Relaxed structures from a DFT study of a Si dangling bond (backed by two N and one O) near the interface of Si4O5N2 on Si(001)

They can include metastable forms and reference structures, such as a clean host or a free molecule. Learned potentials proposed many of the starting structures, and made any amorphous part.

A reaction's end (FH7N22O54Si154), relaxed in r2SCAN:
238
Lattice="11.5491 0 0 0 11.5491 0 -0.5436 -0.5228 28.8671" pbc="T T T"
O 10.915 7.292 0.159
O 0.399 11.35 0.297
O 3.307 11.322 0.319
Si 10.305 11.417 0.497
Si 9.301 3.841 0.567
O 5.146 6.021 0.589
Si 4.574 7.534 0.645
Si 4.949 11.25 0.622
Si 2.196 3.556 0.654
Si 5.195 3.28 0.827
Si 9.473 7.447 1.003
Si 2.274 7.588 1.009
Si 1.849 11.351 1.117
Si 9.564 1.787 1.809
O 5.559 8.071 1.828
Si 5.471 5.234 2.034
Si 1.794 5.526 2.018
Si 9.555 9.579 1.958
Si 5.487 1.454 2.134
Si 1.839 1.825 2.231
Si 9.38 5.514 2.226
Si 5.536 9.661 2.282
Si 1.82 9.422 2.375
Si 7.585 1.719 3.261
Si 11.354 1.857 3.41
Si 7.39 5.603 3.413
Si 11.405 5.558 3.425
Si 7.618 9.651 3.387
Si 3.649 5.559 3.503
Si 11.34 9.454 3.511
Si 3.698 1.721 3.629
Si 3.69 9.564 3.735
Si 7.496 3.649 4.731
Si 7.498 7.608 4.702
Si 7.583 -0.068 4.816
Si 11.355 7.498 4.81
Si 11.363 11.446 4.781
Si 3.699 3.685 4.912
Si 11.379 3.702 4.857
Si 3.698 7.512 4.871
Si 3.641 11.444 5.049
Si 9.406 7.532 6.134
Si 9.477 -0.107 6.191
Si 1.745 3.682 6.235
Si 5.643 3.672 6.213
Si 9.414 3.7 6.16
Si 1.735 7.534 6.184
Si 5.64 7.556 6.182
Si 5.657 11.426 6.219
Si 1.667 11.434 6.252
Si 9.418 5.629 7.539
Si 1.707 9.475 7.534
Si 9.443 9.478 7.509
Si 1.723 1.781 7.611
Si 5.625 1.767 7.591
Si 9.454 1.793 7.569
Si 1.744 5.628 7.576
Si 5.648 5.626 7.55
Si 5.616 9.481 7.55
Si 3.679 1.755 8.92
Si 7.535 1.761 8.942
Si 3.697 5.634 8.914
Si 7.532 5.631 8.948
Si 11.353 5.633 8.924
Si 3.647 9.497 8.869
Si 7.537 9.491 8.909
Si 11.356 9.486 8.903
Si 11.364 1.781 8.957
Si -0.176 -0.159 10.311
Si 3.658 -0.166 10.283
Si 7.523 -0.158 10.319
Si -0.176 3.698 10.293
Si 3.683 3.68 10.26
Si 7.52 3.684 10.275
Si -0.175 7.588 10.272
Si 3.66 7.598 10.253
Si 7.53 7.584 10.279
Si 9.435 3.647 11.617
Si 1.77 3.662 11.636
Si 5.596 3.689 11.629
Si 9.461 7.61 11.628
Si 5.582 7.664 11.609
Si 1.763 -0.168 11.687
Si 5.564 -0.157 11.662
Si 9.455 -0.152 11.682
Si 1.747 7.563 11.654
Si 9.478 5.617 12.842
Si 5.535 5.699 12.848
Si 5.561 1.762 13.017
Si 1.754 5.591 12.963
Si 1.744 1.759 13.06
Si 9.441 1.764 13.056
Si 1.803 9.466 13.08
Si 5.614 9.527 13.111
Si 9.447 9.498 13.075
Si 7.514 5.778 14.043
Si -0.217 5.442 14.249
Si 3.692 5.677 14.311
Si -0.186 1.712 14.442
Si 7.479 1.729 14.383
Si 3.672 1.817 14.439
Si -0.154 9.424 14.399
Si 3.712 9.464 14.529
Si 7.554 9.63 14.516
Si 7.326 3.863 15.289
Si -0.13 7.368 15.527
Si 7.525 7.553 15.59
Si -0.186 -0.234 15.812
Si 3.734 -0.096 15.82
Si -0.267 3.617 15.836
Si 3.61 3.812 15.751
Si 3.73 7.478 15.876
Si 7.619 -0.009 16.06
Si 9.064 3.863 16.751
Si 5.622 4.447 16.806
Si 9.482 7.09 16.776
Si 5.777 6.802 16.949
Si 1.678 6.884 16.929
Si 1.745 0.177 17.029
H 1.727 1.676 17.041
Si 1.698 4.377 17.066
Si 5.578 -0.035 17.317
N 9.283 5.434 17.412
Si 9.678 -0.037 17.48
O 8.303 2.764 17.784
O 1.357 7.848 18.23
O 5.361 10.113 18.213
N 5.649 1.346 18.438
O 6.043 3.956 18.352
N 9.762 7.64 18.418
O 10.243 1.12 18.533
O 6.284 6.982 18.506
O 9.462 10.24 18.468
Si 6.902 2.601 18.616
O 1.973 3.714 18.551
Si 9.696 6.01 18.948
Si 1.842 -0.05 19.366
Si 9.38 8.941 19.429
O 11.128 5.446 19.458
N 3.557 -0.102 19.62
O 3.407 8.668 19.556
Si 4.419 9.941 19.551
Si 1.798 8.377 19.687
Si 4.537 1.323 19.803
Si 7.136 7.063 19.885
Si 10.867 1.325 20.037
N 1.044 1.49 19.953
Si 1.923 3.042 20.031
N 7.795 8.665 20.028
O 7.411 2.31 20.115
N 8.479 5.923 20.125
N 1.18 9.992 20.057
N 3.483 2.532 20.568
O 1.352 7.104 20.68
O 7.548 -0.307 20.829
Si 0.441 5.702 20.816
O 10.366 9.028 20.769
O 5.397 9.697 20.816
O 10.6 -0.003 20.913
O 10.147 2.505 20.893
H 6.135 6.847 20.929
O 1.32 4.297 20.974
Si 6.999 9.741 21.078
Si 7.044 1.187 21.249
Si -0.107 10.197 21.185
N 5.364 1.163 21.355
Si 9.012 5.638 21.728
N 10.745 5.872 22.028
H 2.893 0.562 22.095
Si 3.883 1.644 22.084
O 8.633 4.153 22.229
Si 9.257 2.669 22.265
O 8.005 1.647 22.465
F 5.385 4.76 22.53
O 8.093 6.687 22.559
O 7.27 9.258 22.619
H 5.426 5.675 22.737
O 0.536 10.376 22.674
Si 7.234 7.805 23.327
O 5.641 7.345 23.379
O 10.191 2.443 23.556
O 3.951 2.056 23.662
H 1.273 4.747 23.724
Si 10.958 6.162 23.716
O 10.794 7.749 24.065
Si 1.013 10.893 24.164
H 7.011 4.437 24.299
N 0.859 5.464 24.308
O 3.232 8.084 24.336
O 2.523 -0.072 24.37
O 9.647 5.535 24.461
O 0.064 0.556 24.638
Si 4.702 7.502 24.713
Si 3.586 1.041 24.917
Si 10.493 1.672 24.939
N 7.835 7.747 24.924
N 0.88 9.482 25.123
N 7.101 4.953 25.166
Si 8.383 6.076 25.322
Si 10.905 8.756 25.338
O 4.92 0.27 25.422
O 4.59 6.024 25.4
O 9.79 9.918 25.427
Si 2.196 8.5 25.542
O 9.211 0.927 25.596
N 5.383 8.623 25.814
O 11.002 2.791 25.977
Si 1.35 5.546 25.962
Si 7.066 8.835 26.038
N 7.276 10.555 26.024
O 3.031 1.942 26.143
Si 5.734 5.137 26.177
O 1.815 7.075 26.216
Si 8.904 11.022 26.239
O 2.475 4.464 26.392
O 2.963 9.381 26.648
Si 5.936 -0.078 26.654
O 10.88 7.913 26.714
N 5.096 3.667 26.799
N 8.868 6.152 26.945
Si 3.401 3.282 27.015
N 0.005 5.257 27.006
Si 4.456 9.105 27.17
O 6.496 1.297 27.307
Si -0.394 3.618 27.348
O 6.295 6.027 27.427
Si 10.459 6.511 27.422
O 7.452 8.379 27.554
O 9.231 11.015 27.831
Si 6.08 2.75 27.932
N 5.103 10.539 27.88
Si 7.626 6.792 27.952
O 0.723 2.831 28.2
O 4.378 7.885 28.21
O 9.89 3.6 28.321
O 7.432 3.447 28.479
H 1.209 7.311 28.523
N 3.19 2.985 28.731

A reaction's end (FH7N22O54Si154), relaxed in r2SCAN:
238
Lattice="11.5491 0 0 0 11.5491 0 -0.5436 -0.5228 28.8671" pbc="T T T"
O 10.918 7.296 0.162
O 3.309 11.328 0.328
O 0.4 11.352 0.298
Si 10.306 11.421 0.496
Si 2.197 3.559 0.65
Si 9.302 3.845 0.565
O 5.148 6.026 0.591
Si 4.951 11.257 0.629
Si 4.572 7.537 0.656
Si 5.197 3.284 0.823
Si 9.475 7.45 1.004
Si 2.272 7.589 1.013
Si 1.849 11.353 1.12
Si 9.564 1.791 1.807
O 5.555 8.071 1.843
Si 5.472 5.236 2.034
Si 1.794 5.526 2.018
Si 9.556 9.582 1.957
Si 5.488 1.461 2.136
Si 1.839 1.829 2.229
Si 9.382 5.516 2.225
Si 5.537 9.664 2.287
Si 1.82 9.424 2.376
Si 7.587 1.722 3.26
Si 11.355 1.86 3.408
Si 7.392 5.604 3.412
Si 11.405 5.558 3.425
Si 7.62 9.652 3.387
Si 3.65 5.56 3.502
Si 11.34 9.456 3.511
Si 3.698 1.726 3.628
Si 3.69 9.567 3.737
Si 7.498 3.65 4.731
Si 7.5 7.609 4.7
Si 7.585 -0.066 4.815
Si 11.356 7.498 4.808
Si 11.364 11.449 4.779
Si 3.7 3.687 4.912
Si 11.379 3.703 4.856
Si 3.699 7.513 4.87
Si 3.642 11.448 5.048
Si 9.408 7.532 6.132
Si 1.668 -0.114 6.249
Si 9.479 -0.106 6.189
Si 1.747 3.683 6.233
Si 5.645 3.672 6.212
Si 9.415 3.701 6.159
Si 1.736 7.534 6.182
Si 5.642 7.555 6.18
Si 5.659 11.426 6.217
Si 5.65 5.626 7.548
Si 9.42 5.629 7.537
Si 1.71 9.475 7.53
Si 5.619 9.481 7.546
Si 9.445 9.478 7.505
Si 1.726 1.781 7.607
Si 5.627 1.767 7.589
Si 9.456 1.793 7.567
Si 1.746 5.628 7.573
Si 3.68 1.754 8.916
Si 7.538 1.76 8.939
Si 3.699 5.633 8.911
Si 7.534 5.63 8.945
Si 11.355 5.632 8.921
Si 3.649 9.496 8.865
Si 7.539 9.49 8.905
Si 11.359 9.485 8.898
Si 11.367 1.78 8.952
Si 3.661 7.597 10.248
Si -0.172 -0.16 10.305
Si 3.66 -0.167 10.278
Si 7.525 -0.159 10.315
Si -0.172 3.695 10.288
Si 3.685 3.678 10.256
Si 7.523 3.682 10.272
Si -0.172 7.588 10.267
Si 7.533 7.583 10.275
Si 9.441 3.642 11.61
Si 1.772 3.659 11.632
Si 5.598 3.685 11.624
Si 1.749 7.561 11.65
Si 9.465 7.608 11.622
Si 5.584 7.662 11.604
Si 1.765 -0.17 11.681
Si 5.566 -0.159 11.657
Si 9.459 -0.154 11.675
Si 9.488 5.612 12.831
Si 5.537 5.696 12.841
Si 5.563 1.759 13.013
Si 1.757 5.589 12.958
Si 1.746 1.755 13.055
Si 9.446 1.76 13.05
Si 1.804 9.464 13.075
Si 5.615 9.525 13.105
Si 9.453 9.497 13.067
Si 7.522 5.769 14.024
Si -0.212 5.44 14.246
Si 3.695 5.674 14.306
Si -0.183 1.708 14.438
Si 7.482 1.724 14.376
Si 3.674 1.811 14.434
Si -0.151 9.421 14.396
Si 3.713 9.462 14.523
Si 7.559 9.63 14.504
Si 7.332 3.859 15.278
Si -0.125 7.365 15.527
Si 7.537 7.547 15.561
Si 3.61 3.807 15.743
Si -0.187 -0.238 15.81
Si 3.734 -0.1 15.817
Si -0.262 3.613 15.832
Si 3.73 7.477 15.869
Si 7.62 -0.014 16.055
Si 9.069 3.858 16.743
Si 5.624 4.441 16.79
Si 9.483 7.084 16.769
Si 5.788 6.794 16.908
Si 1.683 6.88 16.93
Si 1.745 0.172 17.027
H 1.729 1.671 17.04
Si 1.702 4.372 17.065
Si 5.579 -0.042 17.312
N 9.289 5.428 17.408
Si 9.676 -0.041 17.478
O 8.304 2.759 17.774
O 1.361 7.842 18.232
O 5.364 10.11 18.212
O 6.046 3.956 18.34
N 5.648 1.345 18.428
O 6.348 6.978 18.447
N 9.756 7.635 18.414
O 10.24 1.115 18.533
O 1.979 3.708 18.549
O 9.455 10.236 18.466
Si 6.902 2.598 18.604
Si 9.706 6.003 18.942
Si 1.841 -0.056 19.363
Si 9.379 8.938 19.427
O 11.136 5.445 19.457
N 3.557 -0.104 19.614
O 3.411 8.667 19.555
Si 4.423 9.939 19.553
Si 1.804 8.373 19.689
Si 4.538 1.32 19.793
Si 7.176 7.056 19.822
Si 10.864 1.322 20.037
N 1.042 1.485 19.952
Si 1.921 3.036 20.03
N 7.789 8.653 20.026
O 7.409 2.311 20.105
N 8.484 5.918 20.119
N 1.181 9.988 20.058
N 3.482 2.523 20.569
O 1.355 7.1 20.682
O 7.556 -0.311 20.808
Si 0.444 5.7 20.82
O 10.364 9.027 20.765
O 5.402 9.711 20.818
O 10.6 -0.005 20.914
O 10.144 2.505 20.89
F 6.054 6.772 20.902
O 1.32 4.291 20.972
Si 7.004 9.738 21.08
Si 7.05 1.179 21.234
Si -0.107 10.194 21.186
N 5.369 1.16 21.344
Si 9.009 5.65 21.735
N 10.746 5.87 22.028
H 2.9 0.529 22.09
Si 3.882 1.617 22.076
O 8.619 4.159 22.221
Si 9.252 2.676 22.26
H 3.976 5.093 22.267
O 8 1.649 22.453
O 8.114 6.708 22.567
O 7.312 9.272 22.611
O 0.536 10.372 22.674
H 3.954 4.897 22.983
Si 7.227 7.817 23.328
O 5.644 7.44 23.402
O 3.955 2.047 23.649
O 10.178 2.455 23.556
H 1.293 4.776 23.718
Si 10.957 6.168 23.719
O 10.796 7.755 24.065
Si 1.009 10.895 24.165
H 7.058 4.404 24.333
N 0.858 5.471 24.311
O 2.518 -0.065 24.37
O 3.226 8.102 24.35
O 9.648 5.54 24.466
O 0.058 0.563 24.623
Si 4.705 7.523 24.708
Si 3.585 1.041 24.918
Si 10.489 1.679 24.936
N 7.841 7.758 24.93
N 0.877 9.491 25.131
N 7.104 4.965 25.172
Si 8.384 6.094 25.323
Si 10.902 8.762 25.34
O 4.917 0.273 25.425
O 4.592 6.04 25.399
O 9.79 9.927 25.427
O 9.209 0.933 25.594
Si 2.195 8.511 25.555
N 5.378 8.631 25.839
O 11.004 2.795 25.973
Si 1.35 5.556 25.965
Si 7.061 8.839 26.044
N 7.275 10.561 26.028
O 3.033 1.955 26.134
Si 5.732 5.155 26.177
O 1.811 7.084 26.226
Si 8.902 11.028 26.238
O 2.477 4.474 26.39
Si 5.935 -0.074 26.658
O 10.876 7.919 26.715
O 2.956 9.39 26.667
N 5.098 3.679 26.795
N 8.869 6.157 26.949
Si 3.403 3.292 27.012
N 0.005 5.262 27.006
Si 4.451 9.114 27.184
O 6.495 1.306 27.3
Si -0.394 3.622 27.345
O 6.294 6.04 27.43
Si 10.459 6.516 27.424
O 7.459 8.389 27.562
O 9.233 11.025 27.831
Si 6.081 2.759 27.927
N 5.102 10.551 27.889
Si 7.629 6.802 27.955
O 0.724 2.835 28.195
O 4.374 7.9 28.231
O 9.891 3.598 28.318
O 7.433 3.454 28.478
H 1.211 7.312 28.525
N 3.191 2.989 28.728

A reaction's end (FH7N22O54Si154), relaxed in r2SCAN:
238
Lattice="11.5491 0 0 0 11.5491 0 -0.5436 -0.5228 28.8671" pbc="T T T"
O 10.918 7.3 0.148
O 0.401 11.348 0.297
O 3.309 11.322 0.325
Si 10.306 11.416 0.497
Si 9.308 3.842 0.566
O 5.147 6.024 0.586
Si 4.572 7.536 0.646
Si 4.952 11.254 0.628
Si 2.202 3.557 0.651
Si 5.202 3.281 0.827
Si 9.479 7.448 0.999
Si 2.273 7.588 1.016
Si 1.85 11.35 1.119
Si 9.567 1.788 1.808
O 5.559 8.072 1.828
Si 5.474 5.237 2.032
Si 1.797 5.524 2.02
Si 9.558 9.578 1.958
Si 5.491 1.457 2.137
Si 1.841 1.826 2.23
Si 9.386 5.516 2.224
Si 5.539 9.661 2.284
Si 1.822 9.422 2.379
Si 7.589 1.719 3.261
Si 11.357 1.857 3.41
Si 7.395 5.604 3.41
Si 11.408 5.556 3.426
Si 7.621 9.649 3.387
Si 3.653 5.558 3.503
Si 11.342 9.454 3.513
Si 3.699 1.722 3.629
Si 3.693 9.563 3.737
Si 7.499 3.649 4.73
Si 7.501 7.607 4.702
Si 7.586 -0.069 4.816
Si 11.357 7.496 4.81
Si 11.365 11.446 4.782
Si 3.701 3.684 4.913
Si 11.38 3.7 4.858
Si 3.7 7.51 4.872
Si 3.644 11.445 5.05
Si 9.409 7.53 6.135
Si 9.479 -0.108 6.191
Si 1.748 3.681 6.234
Si 5.646 3.67 6.212
Si 9.416 3.699 6.161
Si 1.737 7.532 6.185
Si 5.643 7.553 6.182
Si 5.66 11.424 6.219
Si 1.669 11.433 6.252
Si 5.65 5.624 7.55
Si 9.42 5.627 7.539
Si 1.709 9.473 7.533
Si 5.619 9.48 7.549
Si 9.446 9.476 7.508
Si 1.725 1.779 7.611
Si 5.628 1.765 7.591
Si 9.455 1.791 7.569
Si 1.746 5.626 7.576
Si 3.681 1.752 8.919
Si 7.537 1.758 8.942
Si 3.699 5.632 8.913
Si 7.534 5.629 8.948
Si 11.355 5.63 8.924
Si 3.649 9.495 8.868
Si 7.539 9.488 8.908
Si 11.358 9.483 8.902
Si 11.366 1.779 8.957
Si -0.174 -0.162 10.31
Si 3.66 -0.169 10.281
Si 7.524 -0.161 10.318
Si -0.174 3.695 10.293
Si 3.685 3.676 10.259
Si 7.522 3.681 10.275
Si -0.173 7.585 10.271
Si 3.661 7.595 10.252
Si 7.532 7.582 10.278
Si 9.437 3.644 11.617
Si 1.771 3.658 11.635
Si 5.598 3.685 11.628
Si 9.463 7.606 11.628
Si 5.583 7.66 11.608
Si 1.764 -0.171 11.686
Si 5.565 -0.161 11.66
Si 9.456 -0.156 11.681
Si 1.748 7.559 11.653
Si 9.479 5.614 12.841
Si 5.537 5.696 12.847
Si 5.562 1.758 13.016
Si 1.755 5.587 12.962
Si 1.746 1.755 13.059
Si 9.443 1.76 13.055
Si 1.803 9.462 13.079
Si 5.614 9.523 13.11
Si 9.448 9.494 13.074
Si 7.514 5.774 14.042
Si -0.215 5.437 14.248
Si 3.694 5.673 14.309
Si -0.185 1.708 14.441
Si 7.479 1.724 14.381
Si 3.674 1.811 14.437
Si -0.153 9.419 14.398
Si 3.712 9.459 14.527
Si 7.555 9.625 14.514
Si 7.326 3.858 15.287
Si -0.129 7.363 15.527
Si 7.525 7.549 15.59
Si 3.611 3.807 15.747
Si -0.186 -0.239 15.811
Si 3.734 -0.102 15.818
Si -0.266 3.612 15.836
Si 3.731 7.473 15.874
Si 7.619 -0.015 16.058
Si 9.064 3.857 16.75
Si 5.621 4.442 16.804
Si 9.482 7.084 16.774
Si 5.777 6.796 16.948
Si 1.68 6.878 16.928
Si 1.746 0.171 17.027
H 1.728 1.67 17.037
Si 1.701 4.37 17.065
Si 5.578 -0.045 17.315
N 9.279 5.428 17.411
Si 9.678 -0.042 17.478
O 8.302 2.757 17.782
O 1.361 7.845 18.226
O 5.361 10.105 18.213
O 6.042 3.949 18.35
N 5.649 1.338 18.435
N 9.763 7.632 18.416
O 10.242 1.114 18.533
O 1.982 3.702 18.546
O 6.281 6.972 18.508
O 9.463 10.233 18.465
Si 6.9 2.593 18.611
Si 9.695 6.003 18.945
Si 1.841 -0.057 19.364
Si 9.382 8.935 19.426
O 11.125 5.437 19.453
N 3.557 -0.11 19.619
O 3.408 8.66 19.561
Si 4.42 9.932 19.552
Si 1.798 8.37 19.687
Si 4.536 1.315 19.799
Si 7.139 7.056 19.881
Si 10.867 1.319 20.037
N 1.044 1.483 19.951
Si 1.923 3.038 20.03
N 7.795 8.658 20.023
O 7.405 2.308 20.113
N 8.481 5.917 20.126
N 1.18 9.987 20.055
N 3.483 2.521 20.568
O 1.341 7.101 20.676
O 7.551 -0.313 20.824
Si 0.44 5.694 20.81
O 10.365 9.024 20.767
O 5.401 9.69 20.816
O 10.601 -0.008 20.913
O 10.142 2.498 20.89
H 6.144 6.829 20.93
O 1.311 4.288 20.962
Si 7.004 9.734 21.075
Si 7.043 1.179 21.244
Si -0.106 10.192 21.183
N 5.363 1.154 21.352
Si 9.016 5.637 21.731
N 10.747 5.874 22.026
H 2.89 0.542 22.096
Si 3.877 1.626 22.08
O 8.63 4.15 22.232
F 3.915 5.606 22.217
Si 9.257 2.664 22.264
H 4.598 6.223 22.394
O 7.997 1.648 22.462
O 8.083 6.671 22.566
O 7.285 9.249 22.612
O 0.541 10.37 22.671
Si 7.222 7.797 23.322
O 5.617 7.388 23.369
O 10.183 2.433 23.557
O 3.958 2.047 23.655
H 1.595 5.289 23.65
Si 10.962 6.177 23.715
O 10.747 7.773 24.026
Si 1.014 10.885 24.163
N 0.865 5.498 24.324
O 2.52 -0.071 24.374
H 7.085 4.349 24.352
O 3.221 8.076 24.353
O 9.669 5.535 24.478
O 0.057 0.542 24.637
Si 4.698 7.506 24.72
Si 3.584 1.043 24.918
Si 10.492 1.664 24.938
N 7.816 7.736 24.923
N 0.877 9.469 25.117
N 7.113 4.944 25.168
Si 8.388 6.076 25.32
Si 10.894 8.753 25.316
O 4.917 0.274 25.428
O 4.605 6.022 25.394
O 9.782 9.915 25.43
O 9.207 0.923 25.594
Si 2.193 8.5 25.564
N 5.376 8.627 25.823
O 10.998 2.777 25.98
Si 1.358 5.562 25.978
Si 7.059 8.833 26.039
N 7.272 10.553 26.024
O 3.03 1.952 26.137
Si 5.741 5.134 26.175
Si 8.9 11.02 26.24
O 1.856 7.078 26.271
O 2.486 4.48 26.409
Si 5.936 -0.077 26.657
O 10.887 7.895 26.682
O 2.96 9.407 26.65
N 5.104 3.664 26.797
N 8.867 6.154 26.944
Si 3.405 3.288 27.015
N 0 5.253 26.99
Si 4.45 9.115 27.176
O 6.503 1.297 27.306
Si -0.39 3.613 27.342
O 6.296 6.03 27.422
Si 10.458 6.508 27.412
O 7.454 8.38 27.554
O 9.229 11.014 27.832
Si 6.087 2.749 27.932
N 5.105 10.544 27.886
Si 7.627 6.794 27.952
O 0.732 2.835 28.195
O 4.368 7.893 28.213
O 9.9 3.603 28.324
O 7.44 3.448 28.475
H 1.202 7.313 28.533
N 3.197 2.983 28.731

A reaction's end (FH7N22O54Si154), relaxed in r2SCAN:
238
Lattice="11.5491 0 0 0 11.5491 0 -0.5436 -0.5228 28.8671" pbc="T T T"
O 10.917 7.294 0.164
O 3.31 11.325 0.328
O 0.401 11.351 0.299
Si 10.306 11.418 0.497
Si 9.302 3.843 0.567
O 5.151 6.024 0.592
Si 4.952 11.255 0.629
Si 2.199 3.557 0.652
Si 4.574 7.535 0.657
Si 5.198 3.281 0.824
Si 9.473 7.448 1.006
Si 2.274 7.586 1.014
Si 1.85 11.351 1.121
Si 9.565 1.789 1.809
O 5.557 8.069 1.844
Si 5.474 5.234 2.035
Si 1.796 5.524 2.02
Si 9.557 9.58 1.959
Si 5.49 1.458 2.137
Si 1.841 1.827 2.231
Si 9.383 5.514 2.227
Si 5.539 9.662 2.287
Si 1.821 9.421 2.377
Si 7.589 1.72 3.262
Si 11.356 1.858 3.409
Si 7.393 5.602 3.414
Si 11.407 5.556 3.426
Si 7.621 9.651 3.388
Si 3.652 5.558 3.503
Si 11.342 9.454 3.512
Si 3.7 1.723 3.629
Si 3.692 9.565 3.737
Si 7.5 3.648 4.732
Si 7.502 7.607 4.702
Si 7.587 -0.068 4.816
Si 11.358 7.497 4.809
Si 11.366 11.447 4.78
Si 3.702 3.685 4.913
Si 11.381 3.701 4.857
Si 3.701 7.511 4.871
Si 3.644 11.446 5.049
Si 9.41 7.53 6.134
Si 9.481 -0.108 6.19
Si 1.749 3.681 6.234
Si 5.647 3.67 6.213
Si 9.418 3.699 6.161
Si 1.738 7.532 6.183
Si 5.644 7.554 6.181
Si 5.661 11.424 6.218
Si 1.67 11.433 6.25
Si 5.652 5.625 7.549
Si 9.422 5.627 7.538
Si 1.712 9.473 7.531
Si 5.621 9.48 7.548
Si 9.448 9.476 7.507
Si 1.728 1.779 7.608
Si 5.63 1.765 7.591
Si 9.458 1.791 7.568
Si 1.748 5.627 7.574
Si 3.683 1.752 8.917
Si 7.54 1.758 8.941
Si 3.701 5.632 8.912
Si 7.537 5.628 8.947
Si 11.358 5.63 8.922
Si 3.652 9.495 8.867
Si 7.542 9.488 8.906
Si 11.362 9.483 8.899
Si 11.37 1.778 8.953
Si 3.664 7.596 10.25
Si -0.169 -0.162 10.306
Si 3.663 -0.169 10.28
Si 7.528 -0.161 10.317
Si -0.169 3.693 10.289
Si 3.688 3.676 10.257
Si 7.526 3.68 10.274
Si -0.169 7.586 10.268
Si 7.536 7.582 10.277
Si 9.444 3.64 11.611
Si 1.775 3.658 11.633
Si 5.601 3.683 11.625
Si 9.468 7.606 11.623
Si 5.587 7.66 11.606
Si 1.768 -0.172 11.683
Si 5.569 -0.161 11.659
Si 9.463 -0.156 11.676
Si 1.752 7.56 11.651
Si 9.492 5.611 12.832
Si 5.54 5.694 12.843
Si 5.567 1.757 13.015
Si 1.76 5.587 12.96
Si 1.751 1.754 13.056
Si 9.449 1.758 13.051
Si 1.807 9.462 13.077
Si 5.618 9.523 13.107
Si 9.456 9.495 13.069
Si 7.526 5.767 14.024
Si -0.209 5.44 14.247
Si 3.698 5.672 14.308
Si -0.18 1.706 14.438
Si 7.486 1.722 14.378
Si 3.677 1.81 14.437
Si -0.148 9.419 14.398
Si 3.716 9.459 14.525
Si 7.562 9.628 14.505
Si 7.337 3.857 15.279
Si -0.119 7.364 15.53
Si 7.542 7.545 15.561
Si 3.614 3.806 15.748
Si -0.182 -0.239 15.811
Si 3.736 -0.102 15.818
Si -0.26 3.611 15.829
Si 3.734 7.474 15.872
Si 7.623 -0.016 16.056
Si 9.074 3.857 16.744
Si 5.63 4.44 16.792
Si 9.488 7.083 16.77
Si 5.794 6.793 16.909
Si 1.688 6.876 16.936
Si 1.748 0.171 17.029
H 1.731 1.669 17.04
Si 1.702 4.367 17.065
Si 5.582 -0.043 17.313
N 9.296 5.426 17.41
Si 9.681 -0.04 17.479
O 8.311 2.755 17.774
O 1.367 7.838 18.238
O 5.366 10.11 18.214
O 6.056 3.954 18.34
N 5.652 1.345 18.429
O 6.364 6.982 18.444
N 9.76 7.634 18.415
O 10.245 1.114 18.536
O 1.967 3.692 18.548
O 9.464 10.235 18.466
Si 6.909 2.595 18.604
Si 9.713 6.003 18.944
H 3.719 5.427 19.312
Si 1.843 -0.056 19.366
Si 9.386 8.939 19.427
O 11.143 5.446 19.46
N 3.56 -0.101 19.615
H 3.982 6.057 19.606
O 3.413 8.672 19.563
Si 4.427 9.943 19.556
Si 1.805 8.373 19.694
Si 4.541 1.322 19.794
Si 7.187 7.059 19.821
Si 10.866 1.32 20.041
N 1.044 1.481 19.96
Si 1.919 3.033 20.035
N 7.797 8.656 20.027
O 7.415 2.308 20.105
N 8.491 5.919 20.12
N 1.183 9.989 20.06
N 3.483 2.523 20.572
O 1.35 7.108 20.692
O 7.561 -0.312 20.813
Si 0.448 5.702 20.825
O 10.369 9.025 20.767
O 5.407 9.714 20.819
O 10.599 -0.008 20.917
O 10.147 2.504 20.893
F 6.064 6.784 20.901
O 1.324 4.292 20.976
Si 7.008 9.738 21.082
Si 7.053 1.178 21.235
Si -0.104 10.194 21.188
N 5.372 1.161 21.344
Si 9.012 5.649 21.737
N 10.748 5.867 22.032
H 2.907 0.522 22.091
Si 3.885 1.613 22.077
O 8.62 4.157 22.222
Si 9.254 2.675 22.262
O 8.002 1.65 22.456
O 8.116 6.706 22.568
O 7.311 9.268 22.613
O 0.539 10.372 22.677
Si 7.226 7.813 23.328
O 5.643 7.431 23.401
O 3.954 2.049 23.648
O 10.18 2.455 23.559
H 1.252 4.726 23.743
Si 10.96 6.165 23.722
O 10.803 7.751 24.07
Si 1.01 10.895 24.167
H 7.062 4.398 24.335
N 0.862 5.466 24.311
O 3.227 8.101 24.35
O 2.519 -0.064 24.372
O 9.648 5.538 24.466
O 0.059 0.564 24.625
Si 4.705 7.519 24.708
Si 3.586 1.043 24.918
Si 10.49 1.678 24.939
N 7.84 7.755 24.93
N 0.878 9.492 25.134
N 7.106 4.961 25.173
Si 8.385 6.091 25.324
Si 10.905 8.761 25.343
O 4.918 0.274 25.425
O 4.592 6.035 25.395
O 9.791 9.924 25.428
O 9.21 0.932 25.596
Si 2.196 8.51 25.554
N 5.379 8.627 25.838
O 11.005 2.795 25.975
Si 1.35 5.554 25.967
Si 7.061 8.836 26.044
N 7.275 10.559 26.028
O 3.032 1.956 26.134
Si 5.732 5.152 26.175
O 1.807 7.083 26.222
Si 8.903 11.025 26.239
O 2.477 4.473 26.397
Si 5.936 -0.075 26.658
O 10.877 7.919 26.72
O 2.957 9.387 26.668
N 5.099 3.676 26.796
Si 3.404 3.291 27.014
N 0.006 5.26 27.011
N 8.87 6.156 26.95
Si 4.453 9.111 27.184
O 6.496 1.304 27.302
Si -0.393 3.62 27.348
O 6.294 6.038 27.427
Si 10.459 6.515 27.427
O 7.459 8.387 27.562
O 9.234 11.022 27.831
Si 6.082 2.757 27.928
N 5.103 10.548 27.888
Si 7.628 6.799 27.954
O 0.725 2.833 28.198
O 4.376 7.897 28.231
O 9.892 3.596 28.321
O 7.433 3.453 28.48
H 1.213 7.309 28.526
N 3.193 2.986 28.73
